Relaxed structures from a DFT study of antisite disorder in Al3Li (Pm-3m); long-range order parameter 0.74, where 1 is ordered and 0 random

They can include metastable forms, forms that only their symmetry keeps from distorting, and reference structures, such as a clean host or a free molecule. Many lattices were held, and may come from another functional. Learned potentials proposed many of the starting structures, and made any amorphous part.

A periodic cell (156 Al and 52 Li atoms), relaxed in PBEsol with the lattice free:
208
Lattice="0.0029 -12.0597 -8.0026 -0.0066 -8.0442 12.0105 -16.0722 -0.0015 0.008" pbc="T T T"
Al -14.07 -12.064 -5.994
Al -10.073 -12.067 -6.002
Al -6.025 -12.063 -5.99
Al -1.987 -12.064 -6.005
Al -12.083 -10.072 -6.005
Li -8.04 -10.076 -6.015
Al -3.99 -10.061 -6.019
Al -0.006 -10.051 -6.008
Al -14.06 -14.06 -3.994
Al -10.05 -14.053 -3.983
Al -6.023 -14.076 -3.985
Al -2.002 -14.064 -3.997
Li -16.063 -12.056 -3.997
Li -12.045 -12.057 -3.983
Li -8.05 -12.057 -4.006
Li -4.02 -12.048 -4.005
Al -14.058 -10.052 -3.997
Al -10.071 -10.071 -4.01
Al -6.036 -10.09 -4.032
Al -1.976 -10.058 -3.987
Li -12.044 -8.053 -3.991
Li -8.046 -8.075 -3.99
Li -4.015 -8.07 -4.014
Al -16.057 -8.048 -3.985
Al -10.046 -6.066 -4.019
Al -14.059 -6.03 -3.991
Li -6.028 -16.093 -1.958
Al -2.02 -16.075 -2
Al -10.029 -16.044 -1.981
Al -16.066 -14.059 -1.99
Al -12.054 -14.057 -1.986
Al -8.018 -14.034 -1.994
Al -4.023 -14.038 -1.982
Al -14.058 -12.058 -1.997
Al -10.037 -12.053 -1.994
Al -1.993 -12.06 -1.991
Al -6.033 -12.024 -2
Al -16.059 -10.052 -1.978
Al -8.034 -10.064 -2.003
Li -4.014 -10.062 -1.971
Al -12.042 -10.042 -2.003
Al -14.043 -8.043 -1.994
Al -10.023 -8.025 -1.999
Li -6.054 -8.042 -2.001
Al -2.014 -8.045 -1.996
Al -12.048 -6.042 -1.989
Al -8.022 -6.009 -2.011
Al -4.035 -6.041 -2.014
Al -0.014 -6.03 -2.01
Al -14.067 -4.026 -1.986
Al -10.029 -4.031 -2.018
Al -6.023 -3.985 -2.012
Al -2.019 -4.032 -2
Al -16.062 -16.078 -0.003
Li -12.036 -16.063 0.019
Li -4.026 -16.069 0.033
Li -8.06 -16.048 0.019
Al -14.059 -14.07 0.01
Al -10.043 -14.057 0.018
Al -2.006 -14.071 0.002
Al -6.03 -14.042 0.008
Li -16.05 -12.068 0.023
Li -12.03 -12.053 0.013
Li -8.067 -12.051 0.02
Al -4.039 -12.018 0.024
Al -10.064 -10.05 0.009
Al -1.986 -10.057 0.002
Al -14.036 -10.049 0.007
Al -16.049 -8.034 0.007
Li -12.019 -8.042 0.006
Li -8.065 -8.03 -0.003
Li -4.035 -8.024 0.029
Al -14.057 -6.028 0.014
Al -10.038 -6.032 0.022
Al -6.033 -5.995 -0.025
Al -2.011 -6.018 0.005
Li -12.019 -4.029 -0.01
Li -8.039 -4 0.002
Li -4.039 -4.006 0.001
Li -0.006 -4.026 -0.001
Al -14.059 -2.023 0.017
Al -10.047 -2.016 -0.012
Al -6.028 -2.009 0.018
Al -2.013 -2.013 0.002
Al -16.06 -0.009 0.002
Li -12.053 -0.014 -0.003
Li -8.043 -0.016 0.001
Al -6.082 -10.075 0.054
Al -16.038 -18.093 2.019
Al -12.055 -18.103 2.009
Al -8.085 -18.098 2.023
Li -4.022 -18.091 2.006
Al -14.054 -16.084 2.007
Al -10.067 -16.089 2.011
Al -6.05 -16.088 1.979
Al -1.984 -16.093 2.007
Al -12.05 -14.075 2.007
Al -8.023 -14.08 2.025
Al -4.031 -14.066 2.011
Al -0.01 -14.072 2.004
Al -14.053 -12.063 2.007
Al -10.058 -12.059 2.05
Al -6.058 -12.053 2.027
Al -1.995 -12.056 2.009
Al -16.058 -10.057 2
Al -12.056 -10.051 2.005
Al -8.064 -10.067 2.001
Li -4.019 -10.048 1.984
Al -10.063 -8.054 2.041
Al -14.051 -8.033 2.014
Al -6.069 -8.03 1.992
Al -1.973 -8.049 2
Al -16.07 -6.035 2.017
Al -12.056 -6.034 2.003
Al -8.033 -6.033 1.997
Al -4.024 -6.046 1.989
Al -14.063 -4.02 2.007
Al -10.055 -4.021 2.016
Al -6.032 -4.032 1.999
Al -1.989 -4.018 2.002
Al -16.069 -2.021 2.017
Al -12.046 -2.01 2.007
Al -8.046 -1.987 2.003
Al -4.028 -1.989 2.004
Li -4.04 -20.092 4.015
Al -14.06 -18.098 4.014
Al -10.082 -18.113 4.018
Al -6.047 -18.091 4.003
Al -1.972 -18.095 3.992
Li -16.062 -16.065 4.021
Li -12.061 -16.092 4.007
Al -8.052 -16.122 4.025
Li -4.031 -16.1 4.004
Al -14.061 -14.08 4.012
Al -10.045 -14.107 4.019
Al -6.03 -14.079 4.017
Al -2.021 -14.07 4.01
Li -16.049 -12.069 4.019
Li -12.068 -12.081 4.02
Li -8.052 -12.075 4.013
Li -4.034 -12.057 4.007
Al -10.064 -10.068 4.015
Al -1.988 -10.054 4
Al -14.056 -10.048 4.009
Al -6.058 -10.044 4.002
Li -16.063 -8.063 4.022
Li -4.017 -8.053 3.991
Li -12.038 -8.044 4.019
Li -8.073 -8.046 4.007
Al -14.064 -6.04 4.012
Al -10.039 -6.004 4.015
Li -6.034 -6.024 4.021
Al -2 -6.034 4
Al -16.071 -4.021 4.031
Al -12.051 -4.011 4.008
Li -8.041 -4 4.006
Li -4.015 -4.031 3.981
Al -14.066 -16.084 6.014
Al -10.069 -16.142 6.006
Al -6.031 -16.1 6.032
Al -2.001 -16.081 6.013
Al -16.072 -14.075 6.024
Al -12.031 -14.108 6.017
Al -8.053 -14.125 6.017
Al -4.033 -14.089 6.005
Al -14.039 -12.056 6.02
Li -10.038 -12.063 6.006
Al -6.072 -12.094 6.002
Al -2.019 -12.055 6.009
Al -12.059 -10.057 6.015
Al -8.022 -10.074 6
Al -4.046 -10.075 5.99
Al -0.003 -10.067 6
Li -10.037 -8.059 6.011
Al -14.033 -8.046 6.006
Li -6.072 -8.023 6.027
Al -2.019 -8.049 6.008
Al -12.051 -6.006 6.016
Al -0.002 -6.034 6.004
Al -14.051 -4.025 6.014
Al -8.116 -6.006 6.076
Al -3.947 -6.03 6.076
Al -6.03 -14.072 8.007
Al -2.017 -14.069 7.999
Li -16.07 -12.062 8.009
Li -12.041 -12.089 8.019
Li -8.051 -12.067 8.01
Al -4.043 -12.064 7.996
Al -14.068 -10.058 8.021
Al -10.055 -10.075 8.021
Al -6.029 -10.061 7.987
Al -2.013 -10.057 8.006
Li -12.043 -8.051 8.008
Li -8.076 -8.056 8.009
Al -16.057 -8.047 7.999
Li -4.041 -8.049 8.005
Al -14.056 -6.037 7.999
Al -10.077 -6.009 8
Al -6.077 -6.018 8.017
Al -1.98 -6.036 8.026
Al -12.071 -10.056 10.021
Al -8.022 -10.038 10.02
Al -4.025 -10.016 10.007
Al -0.017 -10.048 10.005
Al -10.067 -8.057 9.983
Al -14.053 -8.046 10.014
Al -6.058 -8.02 9.969
Al -1.998 -8.031 10.003

A periodic cell (156 Al and 52 Li atoms), relaxed in PBEsol with the lattice free:
208
Lattice="-12.0428 -8.0496 -3.9718 -8.0444 3.979 12.055 -3.971 12.0592 -8.0434" pbc="T T T"
Li -16.02 4.002 -11.987
Al -14.022 3.975 -10.007
Al -12.006 5.986 -10.014
Al -14.039 1.962 -7.999
Li -16.031 3.982 -7.988
Li -12.033 3.977 -8.011
Al -14.017 5.966 -8.02
Al -10.002 6.016 -8.025
Li -12.032 8.027 -8.028
Al -7.98 8.022 -8.022
Al -5.977 10.076 -8.027
Al -12.017 -1.998 -5.972
Al -14.032 -0.044 -5.986
Al -10.04 0.021 -5.98
Al -16.052 1.979 -6.003
Al -12.049 1.997 -6.007
Li -8.004 2.016 -6.006
Al -18.028 3.999 -5.988
Al -14.041 3.983 -6.015
Al -10.042 4.021 -6.015
Al -20.039 6.001 -5.972
Al -16.02 5.975 -5.974
Al -12.018 6 -6.009
Al -7.996 5.999 -6.022
Li -14.013 8.025 -6.02
Al -10.019 8.019 -6.027
Al -5.989 8.026 -6.017
Al -7.995 10.028 -6.015
Al -3.984 10.027 -6.029
Al -5.98 12.07 -6.01
Li -12.007 -4.025 -3.953
Al -14.02 -2.032 -3.964
Al -10.026 -1.975 -3.973
Li -16.018 -0.018 -3.992
Li -12.03 0.018 -3.987
Li -8.01 0.03 -3.999
Al -18.043 1.974 -4.006
Al -14.054 1.972 -3.975
Al -10.041 2.031 -4.023
Al -5.962 2.018 -4.01
Li -16.03 3.973 -3.993
Li -12.049 3.991 -4.012
Li -8.002 4.018 -4.023
Li -3.983 4.033 -4.019
Al -18.033 5.996 -3.966
Al -14.03 5.984 -4.018
Al -10.016 6.028 -4.015
Al -5.995 6.024 -4.025
Li -16.013 8.006 -3.998
Al -12.059 8.004 -4.027
Li -7.997 8.011 -4.008
Li -3.995 8.008 -4.009
Al -10.01 10.02 -4.024
Al -5.995 10.045 -4.039
Li -7.994 12.049 -4.012
Li -10.029 -4.031 -1.971
Al -6.042 -4.027 -1.991
Al -16.031 -2.035 -1.962
Al -12.027 -1.981 -1.964
Al -8.017 -1.974 -1.983
Al -18.023 -0.027 -1.994
Al -14.019 -0.018 -1.971
Al -10.029 0.008 -1.998
Al -6.001 0.002 -1.978
Al -16.063 1.98 -1.986
Al -12.018 2.006 -2.007
Al -8.012 2.015 -2.041
Al -3.978 2.016 -2.01
Al -18.048 3.966 -1.992
Al -14.032 3.992 -1.988
Al -10.023 4.022 -2.026
Al -6.005 4.005 -1.994
Al -1.976 4.006 -1.997
Al -20.055 5.969 -1.968
Al -16.041 5.982 -1.984
Al -12.024 5.999 -1.996
Al -8.015 6.013 -1.994
Al -3.999 6.021 -2.005
Al -18.031 8.008 -1.982
Al -14.037 7.982 -2.007
Al -10.037 8.034 -2.022
Al -6.004 8.021 -2.018
Al -16.015 9.996 -1.981
Al -12.04 10.009 -2.002
Al -8.018 10.026 -2.033
Al -10.037 12.038 -2.017
Al -12.046 -6.083 -1.935
Al -14.015 -4.043 -1.936
Al -14.033 -2.028 0.042
Al -10.028 -1.958 0.041
Al -6.015 -2.018 0.02
Al -16.033 0.008 0.043
Li -12.005 0.022 0.023
Li -8.043 0.021 0.006
Li -4.015 0.001 0.034
Li -18.062 1.967 0.035
Al -14.033 1.992 0.039
Al -10.031 2.021 -0.021
Al -6.009 1.991 0.021
Li -1.991 2.003 0.009
Li -20.04 3.937 0.047
Li -16.047 3.981 0.032
Li -12.037 4.006 0.012
Li -8.023 4.014 -0.031
Al -3.996 3.987 0.033
Al -22.066 5.949 0.032
Al -18.054 5.953 0.031
Al -14.047 5.983 0.016
Al -10.038 6.008 0.001
Al -5.96 6.035 -0.007
Al -20.047 7.964 0.045
Li -16.046 7.976 0.026
Li -12.048 7.99 0.011
Li -8.024 8.014 -0.02
Al -18.037 10.007 0.02
Al -14.027 9.99 0.009
Al -10.021 10.015 -0.001
Li -12.024 12.008 -0.002
Al -8.002 12.026 -0.027
Al -10.007 14.032 0
Al -14.053 -6.053 0.077
Li -16.048 -4.057 0.061
Li -12.002 -4.043 0.06
Al -12.049 -1.998 2.039
Al -8.043 -2.031 2.029
Al -10.026 0.031 2.028
Al -6.033 -0.036 2.015
Al -12.013 2.01 2.007
Al -8.017 2.015 1.981
Al -4.003 1.992 2.033
Al -22.064 3.957 2.043
Al -14.062 3.979 2.03
Al -10.022 4.021 1.984
Li -5.979 4.015 2.009
Al -20.063 5.959 2.044
Al -12.069 6.005 2.018
Li -8.003 6.042 1.993
Al -18.049 7.993 2.039
Al -14.051 8.013 2.018
Al -10.045 7.995 1.993
Al -16.05 9.999 2.025
Al -12.015 10.001 2.005
Al -8.004 9.998 1.977
Al -14.033 12.022 1.998
Al -10.021 12.022 2.004
Al -12.007 14.013 2.032
Al -14.026 -4.033 2.051
Al -16.044 -2.041 2.054
Al -18.064 -0.032 2.083
Al -14.035 -0.025 2.055
Al -20.047 1.955 2.063
Al -16.072 1.978 2.059
Al -18.06 3.95 2.062
Al -16.059 5.983 2.055
Al -10.045 -2.011 4.034
Li -8.036 -0.008 4.015
Al -14.035 1.984 4.036
Li -10.031 2.029 4.04
Al -6.032 1.982 4.006
Li -12.033 3.996 4.008
Li -8.005 3.994 4.016
Al -18.088 5.98 4.032
Al -10.02 5.981 4.003
Al -5.967 6.059 4.032
Li -16.051 7.972 4.044
Li -12.017 7.994 4.012
Li -8.026 8.009 3.992
Al -14.036 9.995 4.018
Al -10.001 10.009 4.011
Al -12.042 11.99 4.022
Li -16.063 -4.066 4.058
Al -18.068 -2.057 4.082
Al -14.052 -2.041 4.072
Li -20.058 -0.03 4.079
Al -16.079 -0.026 4.09
Li -12.042 0 4.054
Al -18.055 1.979 4.105
Li -20.078 3.96 4.074
Li -16.062 4.006 4.066
Al -14.026 5.993 4.051
Al -14.027 3.996 6.043
Al -10.017 3.992 6.036
Al -6.012 3.999 6.027
Al -11.993 6.009 6.021
Al -8.002 6.016 5.999
Al -14.013 7.988 6.029
Al -10.01 8 6.028
Al -12.033 9.985 6.03
Al -18.074 -4.093 6.085
Al -20.081 -2.087 6.056
Al -16.082 -2.071 6.056
Li -18.059 -0.051 6.108
Al -14.057 -0.028 6.068
Li -10.046 -0.024 6.078
Al -16.053 2.011 6.06
Al -12.047 2.034 6.079
Al -8.025 2.013 6.072
Al -8.04 3.998 8.041
Al -10.025 6.006 8.019
Al -10.019 9.992 8.031
Al -18.088 -2.117 8.086
Li -16.093 -0.042 8.079
Li -12.05 -0.043 8.052
Al -14.049 1.97 8.061
Al -10.037 1.999 8.071
Al -12.028 4.008 8.056
Al -12.06 1.969 10.081
Al -10.043 3.987 10.062

A periodic cell (156 Al and 52 Li atoms), relaxed in PBEsol with the lattice free:
208
Lattice="-4.0162 12.0862 0.0025 -0.0019 -0.004 -15.9958 -16.0468 -4.0227 -0.0029" pbc="T T T"
Li -14.039 -2.018 -15.99
Li -16.046 -0.018 -15.992
Li -12.045 -0.035 -15.988
Li -8.048 0.009 -15.986
Al -14.055 1.987 -15.966
Al -6.009 2.018 -15.981
Al -16.05 4.034 -15.99
Li -12.041 4.039 -15.956
Li -8.044 4.036 -15.989
Al -10.04 6.083 -15.986
Li -16.054 8.056 -15.981
Li -12.045 8.076 -15.964
Li -8.024 8.079 -15.972
Li -4.024 8.052 -15.984
Al -6.013 10.058 -15.992
Al -16.039 -2.018 -13.979
Al -12.038 -2.021 -13.978
Al -8.028 -1.983 -13.995
Al -14.051 -0.005 -13.982
Al -10.056 0.005 -13.979
Al -6.002 0.025 -13.995
Al -1.991 0 -14.005
Al -16.061 2.008 -13.988
Al -12.045 2.008 -13.984
Li -8.041 2.003 -13.995
Al -3.989 2.015 -13.998
Al -18.063 4.024 -14.01
Al -14.04 4.027 -13.983
Li -10.07 4.03 -13.961
Al -6.037 4.012 -13.992
Al -2.007 4.029 -14.026
Al -16.051 6.04 -13.996
Al -8.048 6.044 -13.998
Al -4.033 6.028 -13.994
Al -12.052 6.075 -13.995
Al -6.021 8.048 -13.99
Al -18.055 8.05 -13.986
Al -14.046 8.068 -13.993
Al -10.03 8.084 -13.981
Al -8.03 10.095 -13.994
Al -4.011 10.067 -13.995
Al -14.045 -2.021 -11.992
Al -10.05 -2.033 -11.98
Li -16.072 0.004 -12.006
Li -12.055 -0.035 -12.013
Li -8.034 -0.026 -12.019
Li -3.982 0.011 -12.009
Al -14.056 1.995 -11.998
Al -10.047 2.002 -11.977
Al -6.006 2.009 -12.006
Al -1.983 2.003 -11.999
Li -16.074 4.024 -12
Li -12.062 4.042 -12.021
Al -8.059 4.034 -12.013
Li -4.002 4.017 -12.002
Al -14.057 6.028 -11.998
Al -6.019 6.048 -11.994
Al -2.028 6.046 -12.011
Al -18.059 6.064 -11.996
Al -10.037 6.081 -11.993
Li -16.04 8.035 -11.999
Li -12.06 8.09 -12.016
Li -8.03 8.087 -12.004
Li -4.01 8.058 -12.007
Al -10.025 10.089 -11.987
Al -6.017 10.065 -11.992
Li -4.017 12.075 -11.994
Al -16.041 -2.015 -10.009
Al -12.03 -2.03 -10.002
Al -8.033 -2.013 -9.99
Al -14.047 -0.003 -10.022
Li -10.035 0.012 -9.996
Al -6.007 0.005 -10.009
Al -2.006 0.004 -9.994
Al -16.069 2.009 -10.021
Al -12.058 2.007 -10.012
Al -7.993 1.969 -10.032
Al -4.018 2.013 -10.013
Al -18.065 4.021 -10.009
Al -14.047 4.017 -10.029
Li -10.038 4.017 -10.032
Al -6.044 4.019 -10.005
Al -2.017 4.024 -10.006
Al -16.056 6.031 -10.005
Al -8.05 6.048 -10.005
Al -4.028 6.039 -10.005
Al -12.03 6.052 -10.001
Al -14.035 8.038 -9.991
Al -6.023 8.049 -9.996
Al -18.047 8.071 -9.995
Al -10.043 8.077 -9.998
Al -8.015 10.084 -9.985
Al -4.013 10.069 -9.991
Al -16.015 -3.993 -7.998
Li -14.036 -1.997 -8.001
Al -10.032 -2.016 -8.011
Li -16.079 0.01 -8.018
Al -12.059 -0.015 -8.017
Al -8.021 0.01 -7.997
Li -4 0.026 -8.003
Al -14.079 2.003 -8.033
Li -10.051 1.982 -8.013
Al -6.011 2.03 -7.995
Al -1.994 2.015 -8
Li -16.08 4.025 -8.016
Al -12.029 4.009 -8.038
Li -8.014 4.021 -8.002
Li -3.988 4.029 -7.998
Al -14.038 6.014 -8
Al -10.031 6.036 -8.019
Al -6.026 6.036 -8.003
Al -2.009 6.038 -7.99
Al -18.05 6.061 -8.005
Li -16.038 8.036 -8.001
Li -12.051 8.046 -8.007
Li -3.996 8.037 -8.002
Al -8.024 8.067 -7.996
Al -10.033 10.084 -7.991
Al -6.001 10.078 -7.99
Al -16.026 -2.002 -6.01
Al -12.028 -2.018 -6.002
Al -8.024 -2.01 -5.997
Al -14.033 0.019 -6.024
Al -10.03 0.015 -5.99
Al -6.022 0.008 -5.994
Al -2.002 0.007 -5.992
Al -16.042 2.019 -6.028
Al -12.041 2.015 -6.028
Al -8.04 2.027 -5.995
Al -4.007 2.01 -5.991
Al -18.061 4.027 -5.991
Al -14.039 4.014 -6.022
Al -10.03 4.012 -6.013
Al -6.016 4.033 -5.992
Al -2.007 4.024 -5.97
Al -16.038 6.042 -6
Al -12.021 6.045 -6
Al -8.038 6.033 -5.999
Al -4.017 6.041 -5.996
Al -18.041 8.074 -6.004
Al -14.035 8.066 -5.997
Al -10.042 8.053 -6.01
Al -6.009 8.057 -5.995
Al -8.027 10.087 -6.001
Al -4.008 10.068 -5.999
Al -14.031 -1.982 -4.022
Al -10.042 -2.018 -3.998
Li -16.047 0.019 -3.991
Li -12.055 0.013 -3.978
Li -8.045 0.028 -3.966
Li -3.998 0.013 -3.973
Al -18.04 2.042 -3.992
Li -14.029 2.014 -4.011
Al -6.023 2.018 -4.004
Al -1.971 1.99 -3.988
Al -10.063 2.059 -3.98
Li -16.059 4.036 -4.004
Li -12.049 4.02 -3.987
Al -8.033 4.035 -3.971
Li -3.983 4.009 -3.981
Al -14.036 6.003 -4.002
Al -10.037 6.046 -4.006
Al -6.017 6.039 -3.996
Al -18.054 6.075 -3.997
Li -16.035 8.044 -4.005
Li -20.042 8.066 -3.998
Al -12.044 8.059 -3.988
Al -8.04 8.061 -3.999
Li -3.991 8.064 -3.995
Al -10.036 10.088 -4.003
Al -6.022 10.055 -4.002
Al -16.034 -2.032 -2.021
Al -12.023 -2.041 -2.022
Al -14.045 0.008 -1.992
Li -10.044 0 -1.998
Al -6.037 0.017 -2.001
Al -1.998 -0.027 -2.007
Al -16.047 2.035 -1.978
Al -12.05 2.035 -1.963
Al -8.043 2.042 -1.96
Al -4.006 1.997 -1.983
Al -14.034 4.004 -1.976
Al -5.996 4.024 -1.991
Li -1.992 4.025 -1.995
Al -18.058 4.059 -1.997
Al -10.051 4.07 -1.964
Al -16.043 6.05 -2.002
Al -12.036 6.054 -1.994
Al -8.032 6.058 -1.994
Al -3.999 6.06 -1.999
Al -14.043 8.034 -1.994
Al -6.012 8.044 -2.002
Al -18.046 8.089 -2.016
Al -10.041 8.072 -1.981
Al -12.053 10.067 -1.99
Al -8.028 10.067 -2.002
Al -4.008 10.066 -2.002
Al -10.05 -2.039 -0.01
Li -4.001 0 0
Al -18.047 2.036 -0.019
Al -10.094 2.008 -0.019
Al -1.966 1.991 -0.013
Li -3.988 4.025 -0.008
Al -14.049 6.036 -0.015
Al -6.025 6.038 0.001
Al -18.053 6.085 -0.002
Li -20.054 8.057 -0.005
Al -10.031 10.091 -0.005
